Relaxed structures from a DFT study of SiMe3Cl adsorbed on bare θ-TaN(0001), ending in Ta

They can include metastable forms and reference structures, such as a clean host or a free molecule. Learned potentials proposed many of the starting structures, and made any amorphous part.

A slab (C3ClH9N36SiTa48), relaxed in r2SCAN+rVV10 with the first 36 atoms held:
98
Lattice="10.1499 0 0 -5.0749 8.79 0 0 0 30" pbc="T T F"
Ta 0 0 5
Ta 5.075 0 5
Ta 2.537 1.465 5
Ta 7.612 1.465 5
Ta 0 2.93 5
Ta 5.075 2.93 5
Ta -2.537 4.395 5
Ta 2.537 4.395 5
Ta 0 5.86 5
Ta 5.075 5.86 5
Ta -2.537 7.325 5
Ta 2.537 7.325 5
N 3.383 0 6.44
N 8.458 0 6.44
N 0.846 1.465 6.44
N 5.921 1.465 6.44
N -1.692 2.93 6.44
N 3.383 2.93 6.44
N 0.846 4.395 6.44
N 5.921 4.395 6.44
N -1.692 5.86 6.44
N 3.383 5.86 6.44
N -4.229 7.325 6.44
N 0.846 7.325 6.44
Ta 0 0 7.88
Ta 5.075 0 7.88
Ta 2.537 1.465 7.88
Ta 7.612 1.465 7.88
Ta 0 2.93 7.88
Ta 5.075 2.93 7.88
Ta -2.537 4.395 7.88
Ta 2.537 4.395 7.88
Ta 0 5.86 7.88
Ta 5.075 5.86 7.88
Ta -2.537 7.325 7.88
Ta 2.537 7.325 7.88
N 8.457 -0.001 9.322
N 0.844 1.466 9.323
N 5.919 1.463 9.323
N -1.693 2.931 9.323
N 3.382 2.929 9.322
N 0.844 4.396 9.323
N 5.922 4.394 9.323
N -1.692 5.859 9.327
N 3.384 5.859 9.323
N -4.228 7.324 9.322
N 0.844 7.322 9.323
N -1.693 8.787 9.322
Ta -0.001 0.002 10.766
Ta 2.535 1.465 10.766
Ta 7.609 1.463 10.767
Ta -0.002 2.933 10.769
Ta 5.074 2.928 10.767
Ta -2.537 4.396 10.775
Ta 2.539 4.396 10.767
Ta -0.003 5.859 10.775
Ta 5.078 5.86 10.767
Ta -2.537 7.322 10.773
Ta 2.538 7.324 10.767
Ta -0.002 8.786 10.767
N 3.381 0.005 12.181
N 0.841 1.468 12.178
N 5.917 1.46 12.178
N 3.381 2.929 12.181
N 8.455 2.921 12.184
N 0.851 4.394 12.184
N 5.912 4.391 12.182
N -1.692 5.858 12.202
N 3.386 5.858 12.178
N 0.85 7.326 12.183
N 5.914 7.327 12.18
N 3.382 8.789 12.181
Ta 5.086 0.019 13.64
Ta 2.543 1.455 13.643
Ta 7.616 1.467 13.645
Ta 0.011 2.909 13.645
Ta 5.067 2.929 13.644
Ta 2.531 4.389 13.646
Ta 5.048 5.857 13.639
Ta 2.538 7.331 13.646
Ta -2.567 7.369 13.643
Ta 5.075 8.78 13.642
Ta 7.576 4.339 13.655
Ta 0.065 5.862 13.659
Cl -1.721 5.805 15.557
H 5.695 5.103 16.937
H 5.208 6.801 16.868
H 2.231 0.16 17.002
H -1.149 8.543 17.278
C 5.795 6.074 17.434
Si -2.587 6.568 17.55
C -2.17 8.359 17.624
H -1.734 4.436 18.448
H 5.376 5.982 18.441
H -0.493 5.698 18.513
C -1.556 5.494 18.652
H -2.244 8.697 18.663
H -1.806 5.687 19.699

A slab (C3ClH9N36SiTa48), relaxed in r2SCAN+rVV10 with the first 36 atoms held:
98
Lattice="10.1499 0 0 -5.0749 8.79 0 0 0 30" pbc="T T F"
Ta 0 0 5
Ta 5.075 0 5
Ta 2.537 1.465 5
Ta 7.612 1.465 5
Ta 0 2.93 5
Ta 5.075 2.93 5
Ta -2.537 4.395 5
Ta 2.537 4.395 5
Ta 0 5.86 5
Ta 5.075 5.86 5
Ta -2.537 7.325 5
Ta 2.537 7.325 5
N 3.383 0 6.44
N 8.458 0 6.44
N 0.846 1.465 6.44
N 5.921 1.465 6.44
N -1.692 2.93 6.44
N 3.383 2.93 6.44
N 0.846 4.395 6.44
N 5.921 4.395 6.44
N -1.692 5.86 6.44
N 3.383 5.86 6.44
N -4.229 7.325 6.44
N 0.846 7.325 6.44
Ta 0 0 7.88
Ta 5.075 0 7.88
Ta 2.537 1.465 7.88
Ta 7.612 1.465 7.88
Ta 0 2.93 7.88
Ta 5.075 2.93 7.88
Ta -2.537 4.395 7.88
Ta 2.537 4.395 7.88
Ta 0 5.86 7.88
Ta 5.075 5.86 7.88
Ta -2.537 7.325 7.88
Ta 2.537 7.325 7.88
N 0.845 1.465 9.323
N 5.92 1.463 9.323
N -1.693 2.931 9.323
N 3.383 2.929 9.322
N 0.844 4.396 9.322
N 5.922 4.395 9.323
N -1.693 5.859 9.327
N 3.385 5.859 9.323
N -4.228 7.324 9.323
N 0.844 7.323 9.322
N -1.693 8.787 9.323
N 3.383 8.789 9.322
Ta 0 0.002 10.767
Ta 2.536 1.465 10.767
Ta 7.611 1.464 10.767
Ta -0.002 2.933 10.768
Ta 5.075 2.927 10.767
Ta -2.537 4.396 10.776
Ta 2.54 4.396 10.766
Ta -0.003 5.86 10.773
Ta 5.079 5.86 10.769
Ta -2.537 7.323 10.774
Ta 2.539 7.323 10.766
Ta -0.002 8.787 10.767
N 3.383 0.005 12.182
N 0.842 1.467 12.178
N 5.918 1.459 12.178
N 3.383 2.929 12.181
N 8.458 2.922 12.184
N 0.852 4.39 12.18
N 5.917 4.388 12.185
N -1.694 5.859 12.202
N 3.388 5.857 12.178
N 0.85 7.326 12.18
N 5.915 7.329 12.183
N 3.384 8.789 12.181
Ta 5.086 0.021 13.639
Ta 2.542 1.468 13.646
Ta 7.616 1.457 13.646
Ta 0.011 2.908 13.641
Ta 5.074 2.933 13.645
Ta 2.526 4.391 13.642
Ta 0.053 5.858 13.644
Ta 5.051 5.859 13.645
Ta 2.528 7.324 13.642
Ta 5.074 8.781 13.645
Ta 7.583 4.335 13.659
Ta -2.57 7.383 13.655
Cl -1.728 5.892 15.553
H 0.934 7.949 16.921
H -0.726 8.553 16.916
H 1.39 4.966 17.025
H 0.061 3.854 17.366
C -0.019 7.909 17.452
Si -0.668 6.192 17.57
C 0.527 4.794 17.67
H -2.909 6.774 18.402
H -2.627 5.029 18.512
H 0.11 8.319 18.459
C -2.167 6.01 18.64
H 0.866 4.687 18.706
H -1.888 6.121 19.692

A slab (C3ClH9N36SiTa48), relaxed in r2SCAN+rVV10 with the first 36 atoms held:
98
Lattice="10.1499 0 0 -5.0749 8.79 0 0 0 30" pbc="T T F"
Ta 0 0 5
Ta 5.075 0 5
Ta 2.537 1.465 5
Ta 7.612 1.465 5
Ta 0 2.93 5
Ta 5.075 2.93 5
Ta -2.537 4.395 5
Ta 2.537 4.395 5
Ta 0 5.86 5
Ta 5.075 5.86 5
Ta -2.537 7.325 5
Ta 2.537 7.325 5
N 3.383 0 6.44
N 8.458 0 6.44
N 0.846 1.465 6.44
N 5.921 1.465 6.44
N -1.692 2.93 6.44
N 3.383 2.93 6.44
N 0.846 4.395 6.44
N 5.921 4.395 6.44
N -1.692 5.86 6.44
N 3.383 5.86 6.44
N -4.229 7.325 6.44
N 0.846 7.325 6.44
Ta 0 0 7.88
Ta 5.075 0 7.88
Ta 2.537 1.465 7.88
Ta 7.612 1.465 7.88
Ta 0 2.93 7.88
Ta 5.075 2.93 7.88
Ta -2.537 4.395 7.88
Ta 2.537 4.395 7.88
Ta 0 5.86 7.88
Ta 5.075 5.86 7.88
Ta -2.537 7.325 7.88
Ta 2.537 7.325 7.88
N 8.457 0 9.323
N 0.845 1.464 9.323
N 5.92 1.466 9.323
N -1.693 2.931 9.323
N 3.384 2.93 9.323
N 0.847 4.394 9.323
N 5.921 4.395 9.327
N -1.693 5.858 9.323
N 3.385 5.859 9.323
N 0.845 7.324 9.323
N 5.92 7.322 9.323
N -1.693 8.787 9.323
Ta 10.148 0 10.767
Ta 2.538 1.462 10.766
Ta 7.611 1.468 10.767
Ta 0.002 2.93 10.767
Ta 5.076 2.932 10.773
Ta 2.541 4.395 10.768
Ta 7.61 4.395 10.774
Ta 0.002 5.858 10.767
Ta 5.076 5.858 10.775
Ta -2.54 7.321 10.768
Ta 2.537 7.327 10.767
Ta -0.003 8.789 10.766
N 8.453 0.002 12.179
N 0.845 1.463 12.181
N 5.92 1.457 12.182
N -1.686 2.925 12.182
N 3.376 2.925 12.182
N 0.85 4.392 12.179
N 5.921 4.395 12.201
N -1.686 5.86 12.183
N 3.377 5.863 12.182
N 0.845 7.323 12.182
N 5.917 7.329 12.184
N -1.695 8.784 12.178
Ta 5.079 0.005 13.642
Ta 7.625 1.442 13.64
Ta 2.54 1.472 13.642
Ta 0 2.919 13.647
Ta 5.048 2.884 13.644
Ta 2.512 4.394 13.641
Ta -0.006 5.861 13.645
Ta -2.527 7.344 13.644
Ta 2.528 7.32 13.647
Ta -5.071 8.786 13.646
Ta -2.471 4.39 13.654
Ta 5.037 5.915 13.656
Cl 5.949 4.394 15.54
H 6.331 1.223 16.948
H 7.743 2.272 17.132
H 3.54 2.42 17.071
H 3.315 4.138 17.42
C 6.768 2.017 17.558
Si 5.676 3.496 17.619
C 3.857 3.238 17.721
H -2.78 5.129 18.333
H 5.742 5.821 18.424
H 6.929 1.638 18.573
C 6.332 4.92 18.6
H 3.578 3.002 18.754
H 6.294 4.689 19.668

A slab (C3ClH9N36SiTa48), relaxed in r2SCAN+rVV10 with the first 36 atoms held:
98
Lattice="10.1499 0 0 -5.0749 8.79 0 0 0 30" pbc="T T F"
Ta 0 0 5
Ta 5.075 0 5
Ta 2.537 1.465 5
Ta 7.612 1.465 5
Ta 0 2.93 5
Ta 5.075 2.93 5
Ta -2.537 4.395 5
Ta 2.537 4.395 5
Ta 0 5.86 5
Ta 5.075 5.86 5
Ta -2.537 7.325 5
Ta 2.537 7.325 5
N 3.383 0 6.44
N 8.458 0 6.44
N 0.846 1.465 6.44
N 5.921 1.465 6.44
N -1.692 2.93 6.44
N 3.383 2.93 6.44
N 0.846 4.395 6.44
N 5.921 4.395 6.44
N -1.692 5.86 6.44
N 3.383 5.86 6.44
N -4.229 7.325 6.44
N 0.846 7.325 6.44
Ta 0 0 7.88
Ta 5.075 0 7.88
Ta 2.537 1.465 7.88
Ta 7.612 1.465 7.88
Ta 0 2.93 7.88
Ta 5.075 2.93 7.88
Ta -2.537 4.395 7.88
Ta 2.537 4.395 7.88
Ta 0 5.86 7.88
Ta 5.075 5.86 7.88
Ta -2.537 7.325 7.88
Ta 2.537 7.325 7.88
N 8.457 0 9.322
N 0.845 1.465 9.321
N 5.92 1.463 9.321
N -1.694 2.932 9.322
N 3.382 2.928 9.321
N 0.846 4.394 9.321
N 5.921 4.395 9.323
N -1.693 5.859 9.324
N 3.385 5.859 9.322
N -4.229 7.324 9.324
N 0.846 7.325 9.321
N -1.693 8.787 9.323
Ta 0 0.001 10.768
Ta 2.535 1.463 10.768
Ta 7.61 1.467 10.768
Ta 0 2.932 10.768
Ta 5.074 2.929 10.767
Ta -2.539 4.397 10.774
Ta 2.539 4.394 10.768
Ta 0.001 5.86 10.767
Ta 5.078 5.86 10.773
Ta -2.539 7.323 10.774
Ta 2.54 7.327 10.768
Ta 0 8.788 10.768
N 8.454 0.004 12.177
N 0.842 1.468 12.177
N 5.917 1.458 12.175
N 3.378 2.922 12.175
N 8.452 2.936 12.185
N 0.852 4.393 12.175
N 5.914 4.39 12.184
N -1.687 5.86 12.184
N 3.393 5.859 12.185
N 0.852 7.325 12.176
N 5.916 7.326 12.187
N -1.698 8.781 12.184
Ta 10.126 0.027 13.641
Ta 2.525 1.45 13.645
Ta 7.6 1.48 13.642
Ta -0.008 2.945 13.643
Ta 5.053 2.898 13.639
Ta 2.552 4.382 13.645
Ta 0.045 5.856 13.638
Ta 2.553 7.329 13.646
Ta -0.002 8.773 13.646
Ta -2.537 4.395 13.657
Ta 5.057 5.852 13.656
Ta -2.528 7.327 13.661
Cl -3.348 5.96 15.727
H -0.078 4.894 16.723
H 7.892 2.794 16.923
H -0.468 6.595 17.008
C -0.592 5.581 17.4
H 6.264 3.218 17.463
Si -2.375 5.157 17.587
C 7.328 3.37 17.659
H -0.104 5.535 18.378
H 7.55 2.984 18.659
H -3.074 7.267 18.652
H 5.809 6.038 18.794
C -3.264 6.207 18.829
H -2.914 5.963 19.837

A slab (C3ClH9N36SiTa48), relaxed in r2SCAN+rVV10 with the first 36 atoms held:
98
Lattice="10.1499 0 0 -5.0749 8.79 0 0 0 30" pbc="T T F"
Ta 0 0 5
Ta 5.075 0 5
Ta 2.537 1.465 5
Ta 7.612 1.465 5
Ta 0 2.93 5
Ta 5.075 2.93 5
Ta -2.537 4.395 5
Ta 2.537 4.395 5
Ta 0 5.86 5
Ta 5.075 5.86 5
Ta -2.537 7.325 5
Ta 2.537 7.325 5
N 3.383 0 6.44
N 8.458 0 6.44
N 0.846 1.465 6.44
N 5.921 1.465 6.44
N -1.692 2.93 6.44
N 3.383 2.93 6.44
N 0.846 4.395 6.44
N 5.921 4.395 6.44
N -1.692 5.86 6.44
N 3.383 5.86 6.44
N -4.229 7.325 6.44
N 0.846 7.325 6.44
Ta 0 0 7.88
Ta 5.075 0 7.88
Ta 2.537 1.465 7.88
Ta 7.612 1.465 7.88
Ta 0 2.93 7.88
Ta 5.075 2.93 7.88
Ta -2.537 4.395 7.88
Ta 2.537 4.395 7.88
Ta 0 5.86 7.88
Ta 5.075 5.86 7.88
Ta -2.537 7.325 7.88
Ta 2.537 7.325 7.88
N 3.384 0.001 9.319
N 0.843 1.466 9.32
N 5.918 1.464 9.319
N -1.692 2.93 9.324
N 3.381 2.933 9.322
N 0.847 4.396 9.329
N 5.921 4.396 9.321
N -1.689 5.857 9.324
N 3.38 5.859 9.329
N 0.847 7.32 9.326
N 5.92 7.323 9.321
N 3.381 8.786 9.323
Ta 0 0 10.761
Ta 2.537 1.47 10.761
Ta 7.611 1.464 10.762
Ta 0.002 2.933 10.775
Ta 5.072 2.932 10.762
Ta -2.537 4.392 10.768
Ta 2.536 4.397 10.781
Ta 0.002 5.857 10.78
Ta 5.072 5.858 10.771
Ta -2.537 7.325 10.76
Ta 2.536 7.32 10.78
Ta 0 8.789 10.764
N 3.381 0.008 12.167
N 8.468 0.003 12.182
N 0.845 1.467 12.174
N 5.912 1.466 12.168
N 3.385 2.928 12.185
N 8.455 2.925 12.181
N 0.851 4.389 12.211
N 5.925 4.392 12.179
N -1.712 5.854 12.182
N 3.385 5.855 12.215
N -4.231 7.328 12.175
N 0.843 7.322 12.199
Ta 5.061 0.018 13.642
Ta 2.527 1.457 13.623
Ta 7.571 1.454 13.628
Ta 5.093 2.932 13.625
Ta 5.127 5.876 13.648
Ta -2.514 7.358 13.621
Ta 5.044 8.787 13.629
Ta -0.027 2.874 13.657
Ta 2.57 4.35 13.722
Ta -2.542 4.42 13.654
Ta 0 5.865 13.662
Ta 2.531 7.323 13.671
C 4.377 7.425 15.345
Cl -0.97 4.314 15.585
H 3.006 3.504 15.669
Si 1.638 5.85 15.701
H 4.821 6.502 15.8
H 3.331 7.467 15.784
H 4.901 8.291 15.819
C 2.526 4.278 16.336
H 1.798 3.708 16.92
H 3.344 4.606 16.983
H 0.662 7.61 17.16
C 1.172 6.663 17.333
H 0.511 5.999 17.897
H 2.062 6.838 17.944

A slab (C3ClH9N36SiTa48), relaxed in rev-vdW-DF2 with the first 36 atoms held:
98
Lattice="10.1844 0 0 -5.0922 8.8199 0 0 0 30.102" pbc="T T F"
Ta 0 0 5.017
Ta 5.092 0 5.017
Ta 2.546 1.47 5.017
Ta 7.638 1.47 5.017
Ta 0 2.94 5.017
Ta 5.092 2.94 5.017
Ta -2.546 4.41 5.017
Ta 2.546 4.41 5.017
Ta 0 5.88 5.017
Ta 5.092 5.88 5.017
Ta -2.546 7.35 5.017
Ta 2.546 7.35 5.017
N 3.394 0 6.462
N 8.487 0 6.462
N 0.849 1.47 6.462
N 5.941 1.47 6.462
N -1.698 2.94 6.462
N 3.395 2.94 6.462
N 0.849 4.41 6.462
N 5.941 4.41 6.462
N -1.698 5.88 6.462
N 3.394 5.88 6.462
N -4.243 7.35 6.462
N 0.849 7.35 6.462
Ta 0 0 7.907
Ta 5.092 0 7.907
Ta 2.546 1.47 7.907
Ta 7.638 1.47 7.907
Ta 0 2.94 7.907
Ta 5.092 2.94 7.907
Ta -2.546 4.41 7.907
Ta 2.546 4.41 7.907
Ta 0 5.88 7.907
Ta 5.092 5.88 7.907
Ta -2.546 7.35 7.907
Ta 2.546 7.35 7.907
N 3.396 0.002 9.36
N 8.485 0.002 9.352
N 0.852 1.47 9.355
N 5.937 1.47 9.36
N 3.397 2.936 9.36
N 8.485 2.94 9.353
N 0.852 4.41 9.352
N 5.939 4.406 9.359
N -1.699 5.878 9.352
N 3.396 5.878 9.353
N 5.94 7.348 9.352
N 0.846 7.353 9.355
Ta 0.001 0.001 10.795
Ta 5.089 0.001 10.816
Ta 2.548 1.468 10.816
Ta 7.631 1.473 10.804
Ta 0.003 2.941 10.797
Ta 5.091 2.938 10.822
Ta 2.552 4.406 10.804
Ta 7.635 4.408 10.804
Ta 0 5.881 10.796
Ta 5.092 5.876 10.804
Ta -2.546 7.351 10.801
Ta 2.545 7.354 10.797
N 8.489 0.004 12.207
N 5.935 1.45 12.247
N 0.845 1.469 12.224
N -1.692 2.937 12.21
N 3.38 2.925 12.247
N 0.851 4.414 12.208
N -1.696 5.882 12.208
N 3.389 5.883 12.21
N 0.849 7.347 12.225
N -4.243 7.352 12.209
N 3.395 0 12.251
N 5.942 4.412 12.26
Ta 7.686 1.443 13.681
Ta -0.024 2.944 13.672
Ta 5.065 2.893 13.706
Ta -2.484 4.411 13.682
Ta 2.498 4.438 13.681
Ta 0.002 5.873 13.664
Ta 5.062 5.934 13.682
Ta -2.547 7.348 13.657
Ta 2.561 7.332 13.672
Ta 5.084 8.818 13.664
Ta 2.524 1.482 13.759
Ta 0.021 8.807 13.76
Cl 5.99 4.495 15.482
H 1.489 1.255 15.623
H 0.35 7.808 15.631
Si 4.211 1.421 15.932
C 2.343 1.265 16.377
C -0.069 8.553 16.384
H 2.201 0.32 16.923
H -0.809 7.956 16.937
H 2.076 2.118 17.019
H 0.805 8.76 17.021
C 4.792 2.449 17.427
H 4.33 3.446 17.446
H 5.885 2.554 17.457
H 4.472 1.904 18.33

A slab (C3ClH9N36SiTa48), relaxed in vdW-DF2 with the first 36 atoms held:
98
Lattice="10.427 0 0 -5.2135 9.03 0 0 0 30.819" pbc="T T F"
Ta 0 0 5.137
Ta 5.214 0 5.137
Ta 2.606 1.505 5.137
Ta 7.82 1.505 5.137
Ta 0 3.01 5.137
Ta 5.214 3.01 5.137
Ta -2.606 4.515 5.137
Ta 2.606 4.515 5.137
Ta 0 6.02 5.137
Ta 5.213 6.02 5.137
Ta -2.606 7.525 5.137
Ta 2.606 7.525 5.137
N 3.475 0 6.616
N 8.689 0 6.616
N 0.869 1.505 6.616
N 6.083 1.505 6.616
N -1.738 3.01 6.616
N 3.475 3.01 6.616
N 0.869 4.515 6.616
N 6.083 4.515 6.616
N -1.738 6.02 6.616
N 3.475 6.02 6.616
N -4.345 7.525 6.616
N 0.869 7.525 6.616
Ta 0 0 8.095
Ta 5.214 0 8.095
Ta 2.606 1.505 8.095
Ta 7.82 1.505 8.095
Ta 0 3.01 8.095
Ta 5.214 3.01 8.095
Ta -2.606 4.515 8.095
Ta 2.606 4.515 8.095
Ta 0 6.02 8.095
Ta 5.213 6.02 8.095
Ta -2.606 7.525 8.095
Ta 2.606 7.525 8.095
N 3.475 -0.001 9.576
N 8.688 -0.001 9.576
N 0.868 1.504 9.576
N 6.081 1.506 9.579
N 3.478 3.009 9.579
N 8.688 3.009 9.576
N 0.869 4.514 9.576
N 6.081 4.512 9.579
N -1.738 6.019 9.576
N 3.475 6.019 9.576
N -4.345 7.524 9.576
N 0.869 7.524 9.576
Ta -0.001 0 11.061
Ta 5.212 0.001 11.063
Ta 2.608 1.504 11.063
Ta 7.819 1.507 11.065
Ta 0.001 3.01 11.062
Ta 5.214 3.01 11.075
Ta 2.609 4.515 11.065
Ta 7.819 4.513 11.064
Ta 0 6.019 11.061
Ta 5.213 6.018 11.065
Ta -2.607 7.524 11.062
Ta 2.607 7.526 11.062
N 8.686 0.001 12.499
N 0.869 1.503 12.498
N 6.077 1.51 12.514
N -1.737 3.008 12.501
N 3.483 3.008 12.514
N 0.872 4.513 12.499
N 6.08 4.51 12.515
N -1.74 6.015 12.499
N 3.474 6.02 12.501
N 0.867 7.524 12.498
N 6.079 7.521 12.499
N -1.74 9.026 12.498
Ta 2.591 1.499 14.01
Ta 7.828 1.486 14.016
Ta 0.001 3.005 14.02
Ta -2.595 4.53 14.015
Ta 2.588 4.512 14.016
Ta -0.001 6.016 14.019
Ta 5.22 6.037 14.015
Ta -2.608 7.523 14.02
Ta 2.602 7.523 14.02
Ta 0.003 9.013 14.01
Ta 5.21 9.027 14.019
Ta 5.208 2.999 14.095
Cl 5.392 3.293 16.957
H 2.414 1.429 17.227
H -0.14 8.799 17.188
C 5.378 0.218 18.137
H 6.468 0.294 18.142
C 2.703 1.859 18.189
H 2.277 2.863 18.252
Si 4.566 1.886 18.415
H -0.135 8.563 18.937
H 2.252 1.244 18.976
C 5.07 2.652 20.059
H 6.156 2.724 20.145
H 4.651 3.653 20.175
H 4.704 2.032 20.884

A slab (C3ClH9N36SiTa48), relaxed in rev-vdW-DF2 with the first 36 atoms held:
98
Lattice="10.1844 0 0 -5.0922 8.8199 0 0 0 30.102" pbc="T T F"
Ta 0 0 5.017
Ta 5.092 0 5.017
Ta 2.546 1.47 5.017
Ta 7.638 1.47 5.017
Ta 0 2.94 5.017
Ta 5.092 2.94 5.017
Ta -2.546 4.41 5.017
Ta 2.546 4.41 5.017
Ta 0 5.88 5.017
Ta 5.092 5.88 5.017
Ta -2.546 7.35 5.017
Ta 2.546 7.35 5.017
N 3.394 0 6.462
N 8.487 0 6.462
N 0.849 1.47 6.462
N 5.941 1.47 6.462
N -1.698 2.94 6.462
N 3.395 2.94 6.462
N 0.849 4.41 6.462
N 5.941 4.41 6.462
N -1.698 5.88 6.462
N 3.394 5.88 6.462
N -4.243 7.35 6.462
N 0.849 7.35 6.462
Ta 0 0 7.907
Ta 5.092 0 7.907
Ta 2.546 1.47 7.907
Ta 7.638 1.47 7.907
Ta 0 2.94 7.907
Ta 5.092 2.94 7.907
Ta -2.546 4.41 7.907
Ta 2.546 4.41 7.907
Ta 0 5.88 7.907
Ta 5.092 5.88 7.907
Ta -2.546 7.35 7.907
Ta 2.546 7.35 7.907
N 3.396 0.001 9.351
N 0.847 1.472 9.352
N 5.939 1.469 9.351
N -1.697 2.94 9.356
N 3.393 2.944 9.354
N 0.85 4.411 9.36
N 5.942 4.411 9.352
N -1.695 5.878 9.355
N 3.392 5.879 9.36
N 0.85 7.345 9.358
N 5.94 7.348 9.353
N 3.393 8.816 9.354
Ta 0 0.001 10.797
Ta 2.546 1.475 10.797
Ta 7.637 1.469 10.8
Ta 0.002 2.943 10.811
Ta 5.089 2.942 10.799
Ta -2.546 4.407 10.803
Ta 2.545 4.413 10.817
Ta 0.002 5.877 10.815
Ta 5.089 5.879 10.806
Ta 2.545 7.345 10.815
Ta -2.546 7.35 10.797
Ta 0.001 8.818 10.8
N 3.393 0.009 12.207
N 8.497 0.004 12.223
N 0.848 1.472 12.215
N 5.931 1.472 12.208
N 3.396 2.939 12.227
N 8.483 2.936 12.224
N 5.945 4.409 12.22
N -1.717 5.874 12.223
N 0.847 7.345 12.241
N -4.246 7.354 12.216
N 0.856 4.404 12.254
N 3.397 5.874 12.256
Ta 5.08 0.02 13.684
Ta 2.539 1.462 13.667
Ta 7.598 1.459 13.674
Ta -0.022 2.882 13.697
Ta 5.109 2.942 13.669
Ta -2.556 4.436 13.696
Ta 0.001 5.887 13.704
Ta 5.142 5.896 13.689
Ta 2.542 7.348 13.712
Ta -2.522 7.381 13.665
Ta 5.064 8.816 13.671
Ta 2.577 4.365 13.764
C 4.397 7.449 15.391
Cl -0.975 4.324 15.628
H 3.025 3.538 15.735
Si 1.632 5.886 15.756
H 4.853 6.518 15.844
H 3.355 7.498 15.847
H 4.939 8.32 15.858
C 2.54 4.317 16.402
H 1.815 3.741 16.999
H 3.364 4.66 17.049
H 0.629 7.657 17.202
C 1.161 6.715 17.391
H 0.512 6.043 17.975
H 2.06 6.92 17.994

A slab (C3ClH9N36SiTa48), relaxed in vdW-DF2 with the first 36 atoms held:
98
Lattice="10.427 0 0 -5.2135 9.03 0 0 0 30.819" pbc="T T F"
Ta 0 0 5.137
Ta 5.214 0 5.137
Ta 2.606 1.505 5.137
Ta 7.82 1.505 5.137
Ta 0 3.01 5.137
Ta 5.214 3.01 5.137
Ta -2.606 4.515 5.137
Ta 2.606 4.515 5.137
Ta 0 6.02 5.137
Ta 5.213 6.02 5.137
Ta -2.606 7.525 5.137
Ta 2.606 7.525 5.137
N 3.475 0 6.616
N 8.689 0 6.616
N 0.869 1.505 6.616
N 6.083 1.505 6.616
N -1.738 3.01 6.616
N 3.475 3.01 6.616
N 0.869 4.515 6.616
N 6.083 4.515 6.616
N -1.738 6.02 6.616
N 3.475 6.02 6.616
N -4.345 7.525 6.616
N 0.869 7.525 6.616
Ta 0 0 8.095
Ta 5.214 0 8.095
Ta 2.606 1.505 8.095
Ta 7.82 1.505 8.095
Ta 0 3.01 8.095
Ta 5.214 3.01 8.095
Ta -2.606 4.515 8.095
Ta 2.606 4.515 8.095
Ta 0 6.02 8.095
Ta 5.213 6.02 8.095
Ta -2.606 7.525 8.095
Ta 2.606 7.525 8.095
N 3.477 0.001 9.572
N 0.867 1.506 9.574
N 6.08 1.504 9.573
N -1.738 3.01 9.578
N 3.474 3.013 9.576
N 0.869 4.516 9.583
N 6.083 4.516 9.575
N -1.735 6.017 9.578
N 3.473 6.02 9.583
N 0.871 7.519 9.58
N 6.081 7.524 9.575
N 3.475 9.026 9.577
Ta 0 -0.001 11.056
Ta 2.606 1.51 11.053
Ta 7.82 1.504 11.057
Ta 0.001 3.014 11.07
Ta 5.211 3.013 11.055
Ta -2.604 4.513 11.063
Ta 2.605 4.519 11.076
Ta 0.003 6.015 11.077
Ta 5.21 6.02 11.066
Ta -2.606 7.525 11.053
Ta 2.607 7.519 11.076
Ta 0.001 9.028 11.056
N 3.474 0.008 12.486
N 8.701 0.002 12.51
N 0.864 1.508 12.501
N 6.073 1.506 12.488
N 3.474 3.013 12.51
N 8.685 3.004 12.507
N 0.876 4.51 12.536
N 6.087 4.519 12.508
N -1.755 6.012 12.509
N 3.477 6.016 12.54
N 0.87 7.515 12.531
N 6.08 7.527 12.5
Ta 5.199 0.022 14.008
Ta 2.597 1.499 13.992
Ta 7.774 1.486 13.998
Ta -0.02 2.933 14.033
Ta 5.225 3.014 13.996
Ta 7.798 4.547 14.034
Ta 5.281 6.032 14.027
Ta 2.595 7.525 14.049
Ta -2.574 7.557 13.986
Ta 5.186 9.027 14.013
Ta 2.636 4.466 14.087
Ta 0.012 6.033 14.052
C 4.55 7.658 15.846
Cl -1.057 4.382 16.058
Si 1.698 6.017 16.146
H 5.029 6.734 16.247
H 3.041 3.689 16.335
H 5.14 8.506 16.26
H 3.575 7.724 16.36
C 2.581 4.48 16.951
H 0.706 7.897 17.509
H 1.833 3.976 17.572
H 3.383 4.868 17.585
C 1.188 6.948 17.742
H 0.492 6.327 18.315
H 2.063 7.136 18.373
